Relaxed structures: HfSeS on PtSeS

In the stack, the two sheets are strained by up to about 3% to share a cell.

The stack (Hf7Pt7S14Se14), relaxed in r2SCAN+rVV10:
42
Lattice="9.6516 0 0 -4.8258 8.3586 0 0 0 22.8423" pbc="T T F"
Se 2.068 0.398 7.024
Se 8.272 1.592 7.024
Se 4.825 2.786 7.025
Se 1.379 3.98 7.022
Se -2.068 5.175 7.023
Se 4.137 6.368 7.024
Se 0.691 7.563 7.023
Pt -0.001 0 8.35
Pt 6.204 1.194 8.354
Pt 2.758 2.388 8.352
Pt -0.69 3.583 8.351
Pt 5.515 4.775 8.352
Pt 2.068 5.97 8.351
Pt -1.377 7.165 8.351
S -3.444 6.768 9.544
S 4.136 0.799 9.558
S 0.684 1.992 9.552
S 6.897 3.185 9.559
S 3.447 4.376 9.558
S 0.002 5.573 9.559
S 2.756 7.954 9.552
S 7.893 0.574 12.836
S 1.693 1.761 12.835
S 5.135 2.956 12.827
S -1.067 4.15 12.827
S 2.375 5.347 12.83
S 5.822 6.535 12.844
S -0.379 7.73 12.829
Hf 0.31 0.17 14.235
Hf 3.757 1.364 14.236
Hf 7.205 2.558 14.236
Hf 0.999 3.753 14.235
Hf 4.446 4.946 14.235
Hf -1.758 6.14 14.235
Hf 1.688 7.334 14.236
Se 5.825 0.967 15.859
Se -0.379 2.161 15.859
Se 3.068 3.355 15.86
Se 6.515 4.547 15.86
Se 0.31 5.742 15.859
Se 3.756 6.936 15.859
Se -2.447 8.131 15.86
